Relaxed surfaces of BO (R-3m)

Miller indices refer to the conventional cell with roughly a = 7.8 Å, c = 9.4 Å. A slab's termination, or an adsorbate's site, needn't be the most stable one. Unless it was free, the lattice is the bulk crystal's, which may come from another functional.

A (0001) slab (24 B and 24 O atoms), relaxed in r2SCAN+rVV10:
48
Lattice="7.772 0 0 3.886 6.7307 0 0 0 21.8057" pbc="T T F"
B 3.886 0.851 6.567
O 2.7 1.559 6.562
O 5.072 1.559 6.562
B 2.68 2.94 6.567
B 5.092 2.94 6.567
O 7.772 3.117 6.595
O 3.886 3.613 6.562
B 6.573 3.795 6.598
B 8.971 3.795 6.598
O 6.585 5.172 6.595
O 8.959 5.172 6.595
B 7.772 5.872 6.598
B 1.204 0.695 9.438
B 6.568 0.695 9.438
O 7.772 1.371 9.436
B 3.886 5.34 9.438
O 5.074 6.045 9.436
O 10.47 6.045 9.436
O 3.886 0.873 9.503
B 2.681 1.548 9.503
B 5.091 1.548 9.503
O 2.699 2.929 9.503
O 5.073 2.929 9.503
B 3.886 3.635 9.503
B 7.772 3.096 12.303
O 6.585 3.802 12.303
O 8.959 3.802 12.303
B 6.567 5.183 12.303
B 8.977 5.183 12.303
O 7.772 5.858 12.303
O 1.188 0.686 12.369
O 6.584 0.686 12.369
B 7.772 1.391 12.368
O 3.886 5.359 12.369
B 5.09 6.035 12.368
B 10.454 6.035 12.368
B 3.886 0.859 15.208
O 2.699 1.558 15.211
O 5.073 1.558 15.211
B 2.687 2.936 15.208
B 5.085 2.936 15.208
O 7.772 3.117 15.244
O 3.886 3.614 15.211
B 6.566 3.791 15.238
B 8.978 3.791 15.238
O 6.586 5.172 15.244
O 8.958 5.172 15.244
B 7.772 5.88 15.238
